Relaxed structures: P-31c Ti6O(10-10) on I4/mcm CuAl2(101)

2 cells of Ti6O(10-10) on 4 of CuAl2(101), with [1-210] along [1-1-1]; the film is strained by +0.1% and −4.6% in the plane and +2.8% along its normal. The learned potential PET-MAD placed the film on the substrate, for up to three pairs of terminations. DFT then relaxed up to 6 Å on each side of the interface, with the rest of the substrate held and the rest of the film rigid, and the same atoms of each slab alone.

The interface (56 Al, 28 Cu, 12 O and 72 Ti atoms), relaxed in r2SCAN+rVV10:
168
Lattice="4.8661 0 0 -0.1485 18.884 0 0 0 38.4" pbc="T T F"
Al 2.138 3.752 6.625
Al 3.317 8.473 6.625
Al 4.497 13.194 6.625
Al 0.81 17.915 6.625
Cu 1.773 1.366 6.82
Cu 2.953 6.087 6.82
Cu 4.132 10.808 6.82
Cu 0.445 15.529 6.82
Al 4.228 1.976 7.197
Al 0.541 6.697 7.197
Al 1.721 11.418 7.197
Al 2.9 16.139 7.197
Al 4.152 4.458 8.386
Al 0.466 9.18 8.386
Al 1.645 13.9 8.386
Al 2.825 18.622 8.386
Cu 0.515 0.364 8.742
Cu 1.694 5.085 8.742
Cu 2.874 9.806 8.742
Cu 4.053 14.527 8.742
Al 1.701 2.562 9.1
Al 2.881 7.283 9.1
Al 4.06 12.004 9.1
Al 0.373 16.725 9.1
Al 4.077 1.953 10.252
Al 0.391 6.674 10.252
Al 1.57 11.395 10.252
Al 2.75 16.116 10.252
Cu 0.468 4.157 10.615
Cu 1.647 8.878 10.615
Cu 2.827 13.599 10.615
Cu 4.006 18.32 10.615
Al 1.725 0.112 10.94
Al 2.905 4.833 10.94
Al 4.084 9.554 10.94
Al 0.397 14.275 10.94
Al 1.695 2.533 12.125
Al 2.874 7.254 12.125
Al 4.054 11.975 12.125
Al 0.367 16.696 12.125
Cu 4.128 3.223 12.465
Cu 0.441 7.944 12.465
Cu 1.621 12.665 12.465
Cu 2.8 17.387 12.465
Al 4.208 0.696 12.805
Al 0.521 5.417 12.805
Al 1.701 10.138 12.805
Al 2.88 14.859 12.805
Al 0.366 14.359 13.824
Al 4.044 9.491 13.947
Al 1.65 0.17 14.132
Al 2.882 4.795 14.131
Cu 0.395 11.652 14.254
Cu 2.896 2.283 14.439
Cu 4.141 6.946 14.364
Cu 1.668 16.567 14.449
Al 2.862 12.207 14.513
Al 4.087 17.338 14.53
Al 1.726 7.524 14.635
Al 0.445 3.005 14.749
Al 2.722 14.614 15.554
Al 1.685 10.065 15.749
Al 0.563 5.341 16.081
Al 0.203 13.122 16.136
Cu 0.29 15.548 16.102
Cu 4.162 10.761 16.292
Al 3.908 0.927 16.416
Cu 1.518 1.444 16.405
Al 4.263 8.368 16.403
Cu 3.033 6.063 16.471
Cu 0.515 17.988 16.468
Al 2.901 3.569 16.699
Al 2.861 16.898 16.945
Al 2.542 12.313 17.165
Al 1.838 7.992 17.308
Cu 3.811 14.479 17.778
Al 0.275 2.691 18.137
Cu 2.764 10.017 18.292
Cu 1.728 4.944 18.41
Al 4.797 6.768 18.377
Al 1.517 14.36 18.422
Al 1.876 18.879 18.38
Al 0.014 11.952 18.523
Al 0.177 16.554 18.509
Ti 0.27 9.323 19.221
Ti 2.648 2.46 19.337
Ti 4.465 0.065 19.434
Ti 4.287 4.681 19.767
Ti 2.511 7.174 19.776
Ti 2.576 16.541 19.807
Ti 2.426 12.117 19.859
Ti 4.332 14.171 20.161
Ti 0.118 2.374 21.136
Ti 0.155 7.272 21.109
Ti 2.128 0.131 21.164
Ti 1.87 4.622 21.174
O 3.438 5.94 21.204
Ti 2.126 9.536 21.238
Ti 0.115 11.733 21.29
Ti 0.101 16.809 21.257
O 3.385 15.478 21.383
Ti 1.784 14.185 21.505
O 1.131 1.279 22.639
Ti 2.679 2.578 22.707
Ti 4.417 4.796 22.665
Ti 2.547 7.149 22.658
O 1.108 10.636 22.729
Ti 4.401 9.34 22.767
Ti 2.645 11.97 22.776
Ti 2.5 16.716 22.753
Ti 4.292 18.881 22.792
Ti 4.296 14.264 22.861
Ti 0.228 2.492 24.119
Ti 2.011 0.097 24.163
Ti 1.977 9.452 24.183
Ti 0.195 11.881 24.178
Ti 1.985 4.751 24.331
Ti 0.202 7.174 24.337
Ti 1.907 14.171 24.38
Ti 0.156 16.655 24.363
Ti 4.393 4.703 25.745
Ti 2.684 7.248 25.749
Ti 4.318 14.145 25.745
Ti 2.609 16.69 25.749
Ti 4.479 0.069 25.809
Ti 2.677 2.43 25.808
O 1.106 5.973 25.784
Ti 4.404 9.511 25.809
Ti 2.603 11.872 25.808
O 1.032 15.415 25.784
Ti 2.024 4.776 27.23
Ti 0.19 7.166 27.233
Ti 1.95 14.218 27.23
Ti 0.116 16.608 27.233
O 3.577 1.252 27.282
Ti 0.269 2.558 27.293
Ti 1.943 9.39 27.296
O 3.502 10.694 27.282
Ti 0.195 12 27.293
Ti 1.869 18.832 27.296
Ti 4.528 0.085 28.721
Ti 2.628 2.417 28.724
Ti 4.453 9.527 28.721
Ti 2.554 11.858 28.724
Ti 2.681 7.185 28.85
Ti 2.606 16.627 28.85
Ti 4.398 4.751 28.853
Ti 4.324 14.193 28.853
Ti 1.941 4.642 30.167
Ti 0.269 7.301 30.175
Ti 1.867 14.084 30.167
Ti 0.195 16.743 30.175
O 3.54 5.969 30.34
O 3.466 15.411 30.34
Ti 2.212 0.057 30.447
Ti 0.084 2.434 30.446
Ti 2.138 9.499 30.447
Ti 0.01 11.876 30.446
Ti 4.649 4.897 31.673
Ti 2.438 7.041 31.673
Ti 4.575 14.339 31.673
Ti 2.364 16.483 31.673
O 1.152 1.246 31.758
Ti 2.489 2.626 31.809
Ti 4.599 9.316 31.817
O 1.078 10.688 31.758
Ti 2.415 12.068 31.809
Ti 4.525 18.758 31.817

The strained slab of P-31c Ti6O(10-10) alone (12 O and 72 Ti atoms), relaxed in r2SCAN+rVV10:
84
Lattice="4.8661 0 0 -0.1485 18.884 0 0 0 25.6" pbc="T T F"
Ti 4.626 0.043 6.791
Ti 2.462 2.425 6.79
Ti 4.552 9.485 6.791
Ti 2.388 11.867 6.791
Ti 4.567 4.755 6.857
Ti 2.447 7.156 6.858
Ti 4.492 14.197 6.857
Ti 2.372 16.598 6.858
O 3.507 5.955 8.157
O 3.432 15.397 8.157
Ti 2.005 0.082 8.276
Ti 0.216 2.386 8.276
Ti 1.908 4.679 8.254
Ti 0.24 7.23 8.255
Ti 1.931 9.524 8.276
Ti 0.141 11.828 8.276
Ti 1.833 14.122 8.254
Ti 0.165 16.673 8.255
Ti 4.398 4.768 9.706
Ti 2.616 7.141 9.707
Ti 4.323 14.21 9.706
Ti 2.541 16.584 9.707
O 1.109 1.234 9.787
Ti 2.662 2.524 9.756
Ti 4.349 9.387 9.755
O 1.035 10.676 9.787
Ti 2.587 11.966 9.756
Ti 4.275 18.829 9.755
Ti 2.011 0.004 11.187
Ti 0.208 2.465 11.188
Ti 1.937 9.445 11.187
Ti 0.134 11.907 11.188
Ti 1.961 4.734 11.338
Ti 0.183 7.178 11.338
Ti 1.886 14.176 11.338
Ti 0.109 16.619 11.338
Ti 4.359 4.686 12.747
Ti 4.284 14.127 12.747
Ti 4.444 0.052 12.811
Ti 2.643 2.413 12.809
O 1.072 5.956 12.786
Ti 2.65 7.231 12.751
Ti 4.37 9.494 12.811
Ti 2.569 11.855 12.809
O 0.998 15.398 12.786
Ti 2.575 16.673 12.751
Ti 1.99 4.759 14.231
Ti 0.156 7.148 14.235
Ti 1.916 14.201 14.231
Ti 0.082 16.59 14.235
O 3.542 1.234 14.284
Ti 0.235 2.54 14.295
Ti 1.909 9.372 14.297
O 3.468 10.676 14.284
Ti 0.161 11.982 14.295
Ti 1.835 18.814 14.297
Ti 4.494 0.068 15.723
Ti 2.594 2.399 15.725
Ti 4.419 9.509 15.723
Ti 2.519 11.841 15.725
Ti 4.364 4.734 15.854
Ti 2.646 7.168 15.851
Ti 4.29 14.175 15.854
Ti 2.572 16.61 15.851
Ti 1.907 4.624 17.168
Ti 0.235 7.284 17.176
Ti 1.833 14.066 17.168
Ti 0.16 16.726 17.176
O 3.506 5.952 17.341
O 3.432 15.394 17.341
Ti 2.178 0.04 17.448
Ti 0.05 2.417 17.447
Ti 2.104 9.482 17.448
Ti -0.024 11.859 17.447
Ti 4.615 4.88 18.675
Ti 2.404 7.024 18.675
Ti 4.541 14.322 18.675
Ti 2.33 16.466 18.675
O 1.118 1.228 18.759
Ti 2.455 2.609 18.81
Ti 4.565 9.299 18.818
O 1.044 10.67 18.759
Ti 2.381 12.051 18.81
Ti 4.491 18.741 18.818

The interface (56 Al, 28 Cu, 12 O and 72 Ti atoms), relaxed in r2SCAN+rVV10:
168
Lattice="4.8661 0 0 -0.1485 18.884 0 0 0 40.32" pbc="T T F"
Al 2.138 3.752 7.157
Al 3.317 8.473 7.157
Al 4.497 13.194 7.157
Al 0.81 17.915 7.157
Cu 1.773 1.366 7.353
Cu 2.953 6.087 7.353
Cu 4.132 10.808 7.353
Cu 0.445 15.529 7.353
Al 4.228 1.976 7.729
Al 0.541 6.697 7.729
Al 1.721 11.418 7.729
Al 2.9 16.139 7.729
Al 4.152 4.458 8.918
Al 0.466 9.18 8.918
Al 1.645 13.9 8.918
Al 2.825 18.622 8.918
Cu 0.515 0.364 9.274
Cu 1.694 5.085 9.274
Cu 2.874 9.806 9.274
Cu 4.053 14.527 9.274
Al 1.701 2.562 9.632
Al 2.881 7.283 9.632
Al 4.06 12.004 9.632
Al 0.373 16.725 9.632
Al 4.077 1.953 10.784
Al 0.391 6.674 10.784
Al 1.57 11.395 10.784
Al 2.75 16.116 10.784
Cu 0.468 4.157 11.147
Cu 1.647 8.878 11.147
Cu 2.827 13.599 11.147
Cu 4.006 18.32 11.147
Al 1.725 0.112 11.472
Al 2.905 4.833 11.472
Al 4.084 9.554 11.472
Al 0.397 14.275 11.472
Al 1.695 2.533 12.657
Al 2.874 7.254 12.657
Al 4.054 11.975 12.657
Al 0.367 16.696 12.657
Cu 4.128 3.223 12.997
Cu 0.441 7.944 12.997
Cu 1.621 12.665 12.997
Cu 2.8 17.387 12.997
Al 4.208 0.696 13.337
Al 0.521 5.417 13.337
Al 1.701 10.138 13.337
Al 2.88 14.859 13.337
Al 1.708 0.032 14.549
Al 2.913 4.908 14.48
Al 4.025 9.577 14.576
Al 0.375 14.261 14.559
Cu 4.158 7.07 14.925
Cu 0.393 11.733 14.862
Cu 1.616 16.404 14.939
Cu 2.928 2.316 14.966
Al 0.465 2.549 14.992
Al 1.746 7.837 15.04
Al 2.871 12.445 15.211
Al 4.045 16.878 15.157
Al 4.136 0.303 16.298
Al 1.697 10.322 16.396
Al 2.819 14.791 16.549
Al 1.731 3.94 16.716
Cu 1.79 1.233 16.799
Cu 3.047 5.932 16.828
Al 0.574 6.437 16.908
Cu 4.142 10.695 16.946
Cu 0.382 15.508 16.902
Al 0.33 13.026 16.999
Al 3.305 8.358 17.174
Al 1.625 17.663 17.16
Al 4.092 2.729 17.412
Al 2.755 12.271 18.236
Cu 0.28 0.456 18.547
Cu 0.233 4.705 18.63
Al 0.638 9.25 18.567
Cu 1.96 7.094 18.808
Cu 3.932 14.466 18.832
Al 1.735 2.52 18.91
Al 1.537 14.483 19.013
Al 0.127 16.814 19.331
Al 4.403 7.029 19.507
Ti 0.286 11.871 19.474
Ti 2.788 0.09 19.64
Ti 3.002 9.867 19.733
Al 2.7 4.913 19.837
Ti 4.254 2.606 20.144
Ti 2.436 16.425 20.912
Ti 2.422 12.566 21.062
Ti 0.391 0.423 21.198
Ti 0.263 5.061 21.338
Ti 2.115 7.423 21.271
Ti 0.492 9.86 21.273
Ti 0.179 14.545 21.283
O 3.573 18.054 21.255
O 3.662 8.75 21.38
Ti 2.002 2.673 21.496
Ti 2.774 0.295 22.632
Ti 4.621 12.077 22.624
Ti 4.719 16.892 22.568
Ti 4.571 7.43 22.659
Ti 2.788 9.949 22.709
O 1.284 13.427 22.666
O 1.166 3.955 22.846
Ti 2.763 5.234 22.781
Ti 4.47 2.622 22.924
Ti 2.819 14.752 22.92
Ti 2.16 12.191 24.108
Ti 0.325 5.194 24.236
Ti 0.344 14.57 24.194
Ti 0.402 0.418 24.331
Ti 2.086 2.73 24.278
Ti 2.109 7.466 24.347
Ti 0.342 9.924 24.349
Ti 2.058 16.937 24.364
Ti 2.869 0.512 25.758
Ti 4.59 2.775 25.818
Ti 2.788 5.136 25.817
Ti 4.504 7.409 25.754
O 1.217 8.679 25.793
Ti 2.795 9.954 25.758
Ti 4.515 12.217 25.818
Ti 2.714 14.578 25.817
Ti 4.429 16.851 25.754
O 1.143 18.121 25.793
Ti 0.391 0.419 27.26
Ti 2.11 2.682 27.314
O 3.687 3.958 27.287
Ti 0.397 5.239 27.311
Ti 2.121 7.495 27.257
Ti 0.316 9.861 27.26
Ti 2.035 12.124 27.314
O 3.613 13.4 27.287
Ti 0.322 14.681 27.311
Ti 2.047 16.937 27.257
Ti 2.804 5.168 28.711
Ti 2.729 14.61 28.711
Ti 4.612 2.782 28.752
Ti 4.538 12.224 28.752
Ti 2.856 0.445 28.855
Ti 4.539 7.462 28.883
Ti 2.782 9.887 28.855
Ti 4.465 16.904 28.883
Ti 0.442 0.568 30.216
Ti 0.367 10.009 30.216
Ti 0.445 5.111 30.304
Ti 2.107 7.368 30.328
O 3.658 8.709 30.32
Ti 0.371 14.553 30.304
Ti 2.033 16.81 30.328
O 3.584 18.151 30.32
Ti 2.313 2.708 30.462
Ti 2.239 12.15 30.462
Ti 2.671 0.306 31.734
Ti 2.994 5.146 31.679
Ti 2.596 9.748 31.734
Ti 2.919 14.588 31.679
O 1.374 3.974 31.832
Ti 4.599 7.593 31.781
O 1.299 13.416 31.832
Ti 4.524 17.035 31.781
Ti 4.798 2.603 31.876
Ti 4.723 12.045 31.876
Ti 0.48 5.286 33.077
Ti 0.406 14.728 33.077
Ti 2.327 7.237 33.207
Ti 2.253 16.678 33.207

The strained slab of P-31c Ti6O(10-10) alone (12 O and 72 Ti atoms), relaxed in r2SCAN+rVV10:
84
Lattice="4.8661 0 0 -0.1485 18.884 0 0 0 26.88" pbc="T T F"
Ti 4.775 2.505 6.751
Ti 4.701 11.947 6.751
Ti 2.946 0.547 6.893
Ti 2.871 9.99 6.893
Ti 2.368 7.29 8.064
Ti 2.294 16.731 8.063
Ti 0.619 0.399 8.19
Ti 2.192 2.848 8.187
O 3.769 8.698 8.173
Ti 0.545 9.841 8.19
Ti 2.117 12.29 8.187
O 3.695 18.14 8.173
Ti 0.214 5.078 8.268
Ti 0.14 14.52 8.268
Ti 4.756 7.41 9.523
Ti 4.682 16.852 9.523
Ti 4.589 2.615 9.576
Ti 4.515 12.056 9.576
Ti 2.882 0.377 9.661
O 1.276 3.975 9.653
Ti 2.807 9.82 9.661
O 1.202 13.417 9.653
Ti 2.84 5.288 9.757
Ti 2.765 14.73 9.756
Ti 2.179 2.733 11.076
Ti 0.372 5.128 11.12
Ti 2.105 12.175 11.076
Ti 0.297 14.57 11.12
Ti 2.127 7.49 11.248
Ti 2.053 16.932 11.248
Ti 0.416 0.463 11.269
Ti 0.342 9.905 11.269
Ti 2.871 0.508 12.663
Ti 4.592 2.771 12.723
Ti 2.79 5.132 12.722
Ti 4.506 7.405 12.659
O 1.219 8.675 12.698
Ti 2.797 9.95 12.663
Ti 4.517 12.213 12.723
Ti 2.716 14.574 12.722
Ti 4.431 16.847 12.659
O 1.145 18.117 12.698
Ti 0.393 0.415 14.166
Ti 2.112 2.678 14.219
O 3.69 3.954 14.192
Ti 0.399 5.235 14.216
Ti 2.124 7.491 14.163
Ti 0.318 9.857 14.166
Ti 2.037 12.12 14.219
O 3.615 13.396 14.192
Ti 0.324 14.677 14.216
Ti 2.049 16.933 14.163
Ti 2.806 5.164 15.616
Ti 2.732 14.606 15.616
Ti 4.614 2.778 15.657
Ti 4.54 12.22 15.657
Ti 2.858 0.441 15.761
Ti 4.541 7.458 15.788
Ti 2.784 9.883 15.761
Ti 4.467 16.9 15.788
Ti 0.444 0.564 17.121
Ti 0.369 10.006 17.121
Ti 0.447 5.107 17.209
Ti 2.109 7.364 17.233
O 3.66 8.705 17.225
Ti 0.373 14.55 17.209
Ti 2.035 16.806 17.233
O 3.586 18.147 17.225
Ti 2.315 2.704 17.367
Ti 2.241 12.146 17.367
Ti 2.673 0.302 18.64
Ti 2.996 5.142 18.585
Ti 2.599 9.744 18.64
Ti 2.921 14.584 18.585
O 1.376 3.97 18.737
Ti 4.601 7.589 18.687
O 1.302 13.412 18.737
Ti 4.527 17.031 18.687
Ti 4.8 2.599 18.781
Ti 4.726 12.041 18.781
Ti 0.483 5.282 19.982
Ti 0.408 14.724 19.982
Ti 2.329 7.233 20.112
Ti 2.255 16.675 20.112

The interface (56 Al, 28 Cu, 12 O and 72 Ti atoms), relaxed in r2SCAN+rVV10:
168
Lattice="4.8661 0 0 -0.1485 18.884 0 0 0 38.4" pbc="T T F"
Al 2.138 3.752 6.653
Al 3.317 8.473 6.653
Al 4.497 13.194 6.653
Al 0.81 17.915 6.653
Cu 1.773 1.366 6.848
Cu 2.953 6.087 6.848
Cu 4.132 10.808 6.848
Cu 0.445 15.529 6.848
Al 4.228 1.976 7.224
Al 0.541 6.697 7.224
Al 1.721 11.418 7.224
Al 2.9 16.139 7.224
Al 4.152 4.458 8.413
Al 0.466 9.18 8.413
Al 1.645 13.9 8.413
Al 2.825 18.622 8.413
Cu 0.515 0.364 8.769
Cu 1.694 5.085 8.769
Cu 2.874 9.806 8.769
Cu 4.053 14.527 8.769
Al 1.701 2.562 9.127
Al 2.881 7.283 9.127
Al 4.06 12.004 9.127
Al 0.373 16.725 9.127
Al 4.077 1.953 10.28
Al 0.391 6.674 10.28
Al 1.57 11.395 10.28
Al 2.75 16.116 10.28
Cu 0.468 4.157 10.643
Cu 1.647 8.878 10.643
Cu 2.827 13.599 10.643
Cu 4.006 18.32 10.643
Al 1.725 0.112 10.967
Al 2.905 4.833 10.967
Al 4.084 9.554 10.967
Al 0.397 14.275 10.967
Al 1.695 2.533 12.152
Al 2.874 7.254 12.152
Al 4.054 11.975 12.152
Al 0.367 16.696 12.152
Cu 4.128 3.223 12.492
Cu 0.441 7.944 12.492
Cu 1.621 12.665 12.492
Cu 2.8 17.387 12.492
Al 4.208 0.696 12.832
Al 0.521 5.417 12.832
Al 1.701 10.138 12.832
Al 2.88 14.859 12.832
Al 4.035 9.633 13.839
Al 2.852 4.754 13.957
Al 1.689 0.086 14.136
Al 0.336 14.335 14.206
Cu 4.074 6.911 14.271
Cu 2.943 2.208 14.396
Al 1.676 7.405 14.53
Cu 0.486 11.819 14.455
Cu 1.581 16.494 14.453
Al 2.935 12.638 14.611
Al 0.515 2.737 14.663
Al 4.041 17.226 14.794
Al 1.484 9.785 15.502
Al 0.497 5.29 15.727
Al 3.835 8.375 16.145
Al 2.8 15.111 16.088
Al 4.188 0.63 16.226
Cu 3.949 10.851 16.164
Cu 2.964 6.032 16.306
Al 2.944 3.657 16.404
Cu 1.795 1.368 16.49
Cu 0.374 15.576 16.504
Cu 4.254 13.291 16.732
Al 1.638 17.749 16.783
Al 1.417 11.951 16.864
Al 1.266 7.502 17.213
Al 0.499 3.271 17.352
Cu 2.517 9.678 17.72
Al 3.871 16.834 18.117
Cu 1.61 5.211 18.347
Al 1.452 14.213 18.286
Cu 0.573 0.287 18.421
Al 0.221 9.653 18.374
Al 3.383 2.189 18.471
Al 3.59 7.191 18.527
Al 3.384 11.847 18.555
Ti 1.302 16.703 19.513
Ti 3.944 4.677 19.621
Ti 3.864 14.263 19.671
Ti 3.027 18.846 19.693
Ti 1.056 2.547 19.822
Ti 0.926 11.996 19.777
Ti 1.099 7.365 19.915
Ti 3.106 9.505 20.092
Ti 3.687 16.474 21.067
Ti 0.802 0.256 21.163
O 4.836 3.663 21.161
Ti 3.588 6.959 21.25
O 4.749 13.159 21.181
Ti 1.429 14.477 21.154
O 2.138 17.782 21.188
Ti 3.334 2.237 21.267
Ti 1.516 4.997 21.276
Ti 0.678 9.792 21.327
O 2.139 8.388 21.439
Ti 3.207 11.819 21.363
Ti 0.903 2.561 22.692
Ti 3.89 4.698 22.686
Ti 0.808 12.103 22.715
Ti 3.767 14.232 22.668
Ti 0.979 16.846 22.714
Ti 3.401 18.705 22.738
Ti 0.96 7.391 22.843
Ti 3.448 9.319 22.888
Ti 1.404 0.295 24.306
Ti 3.158 16.44 24.323
O 4.64 17.806 24.298
Ti 3.295 2.436 24.377
Ti 1.405 4.855 24.37
Ti 3.223 6.971 24.355
O 4.691 8.368 24.358
Ti 1.308 9.771 24.378
Ti 3.229 11.895 24.385
Ti 1.328 14.307 24.376
Ti 3.899 0.111 25.818
O 2.33 3.65 25.845
Ti 0.764 7.187 25.815
Ti 3.825 9.553 25.818
O 2.256 13.091 25.845
Ti 0.69 16.629 25.815
Ti 0.752 2.373 25.872
Ti 3.905 4.931 25.869
Ti 0.678 11.816 25.872
Ti 3.831 14.373 25.869
Ti 3.227 2.441 27.294
Ti 1.432 4.856 27.296
Ti 3.153 11.883 27.294
Ti 1.357 14.298 27.296
Ti 1.497 0.157 27.418
Ti 3.166 7.136 27.419
Ti 1.423 9.599 27.418
Ti 3.092 16.578 27.419
Ti 3.939 0.188 28.847
Ti 0.72 7.11 28.845
Ti 3.865 9.63 28.847
Ti 0.646 16.552 28.845
Ti 0.802 2.47 28.921
Ti 3.861 4.819 28.917
O 2.294 8.369 28.861
Ti 0.728 11.912 28.921
Ti 3.786 14.261 28.917
O 2.22 17.811 28.861
Ti 3.197 2.327 30.319
Ti 1.46 4.966 30.322
Ti 3.218 7.206 30.348
Ti 3.123 11.769 30.319
Ti 1.386 14.408 30.322
Ti 3.144 16.648 30.348
Ti 1.446 0.081 30.355
Ti 1.372 9.523 30.355
O 4.764 3.645 30.474
O 4.689 13.087 30.474
Ti 3.73 0.147 31.842
Ti 0.986 2.452 31.76
Ti 3.674 4.833 31.759
Ti 0.941 7.138 31.845
Ti 3.655 9.589 31.842
Ti 0.912 11.894 31.76
Ti 3.6 14.275 31.759
Ti 0.867 16.579 31.845

The strained slab of P-31c Ti6O(10-10) alone (12 O and 72 Ti atoms), relaxed in r2SCAN+rVV10:
84
Lattice="4.8661 0 0 -0.1485 18.884 0 0 0 25.6" pbc="T T F"
Ti 3.615 0.341 6.719
Ti 1.001 6.904 6.71
Ti 3.541 9.782 6.719
Ti 0.927 16.346 6.71
Ti 0.946 2.511 6.941
Ti 3.663 4.734 6.941
O 2.269 8.343 6.874
Ti 0.872 11.953 6.941
Ti 3.589 14.175 6.941
O 2.195 17.785 6.874
Ti 1.196 0.069 8.119
Ti 3.419 7.173 8.117
Ti 1.122 9.511 8.119
Ti 3.345 16.615 8.117
O 4.737 3.622 8.265
O 4.662 13.064 8.265
Ti 3.122 2.313 8.434
Ti 1.483 4.934 8.432
Ti 3.048 11.755 8.434
Ti 1.409 14.376 8.432
Ti 0.734 2.424 9.755
Ti 3.872 4.821 9.755
Ti 0.66 11.866 9.755
Ti 3.798 14.263 9.755
Ti 3.836 0.07 9.874
Ti 0.772 7.175 9.874
Ti 3.761 9.512 9.874
Ti 0.698 16.617 9.874
Ti 1.469 0.214 11.259
Ti 3.139 7.032 11.255
O 4.7 8.344 11.323
Ti 1.394 9.656 11.259
Ti 3.064 16.474 11.255
O 4.626 17.785 11.323
Ti 3.219 2.412 11.372
Ti 1.388 4.832 11.37
Ti 3.145 11.854 11.372
Ti 1.314 14.274 11.37
Ti 3.873 0.084 12.794
Ti 0.725 2.346 12.848
O 2.303 3.622 12.82
Ti 3.879 4.904 12.845
Ti 0.737 7.159 12.791
Ti 3.798 9.526 12.794
Ti 0.651 11.788 12.848
O 2.229 13.064 12.82
Ti 3.804 14.346 12.845
Ti 0.663 16.602 12.791
Ti 3.201 2.414 14.269
Ti 1.405 4.829 14.272
Ti 3.126 11.855 14.269
Ti 1.331 14.271 14.272
Ti 1.47 0.13 14.393
Ti 3.139 7.109 14.394
Ti 1.396 9.572 14.393
Ti 3.065 16.551 14.394
Ti 3.913 0.161 15.823
Ti 0.693 7.083 15.821
O 2.268 8.341 15.837
Ti 3.838 9.603 15.823
Ti 0.619 16.525 15.821
O 2.193 17.783 15.837
Ti 0.775 2.443 15.897
Ti 3.834 4.792 15.893
Ti 0.701 11.885 15.897
Ti 3.76 14.234 15.893
Ti 1.42 0.054 17.331
Ti 3.171 2.3 17.295
Ti 1.434 4.939 17.297
Ti 3.192 7.178 17.324
Ti 1.346 9.496 17.331
Ti 3.096 11.742 17.295
Ti 1.359 14.381 17.297
Ti 3.117 16.62 17.324
O 4.737 3.618 17.45
O 4.663 13.06 17.45
Ti 0.959 2.425 18.735
Ti 3.648 4.806 18.734
Ti 0.885 11.867 18.735
Ti 3.573 14.248 18.734
Ti 3.703 0.12 18.818
Ti 0.915 7.11 18.82
Ti 3.629 9.562 18.818
Ti 0.84 16.552 18.82
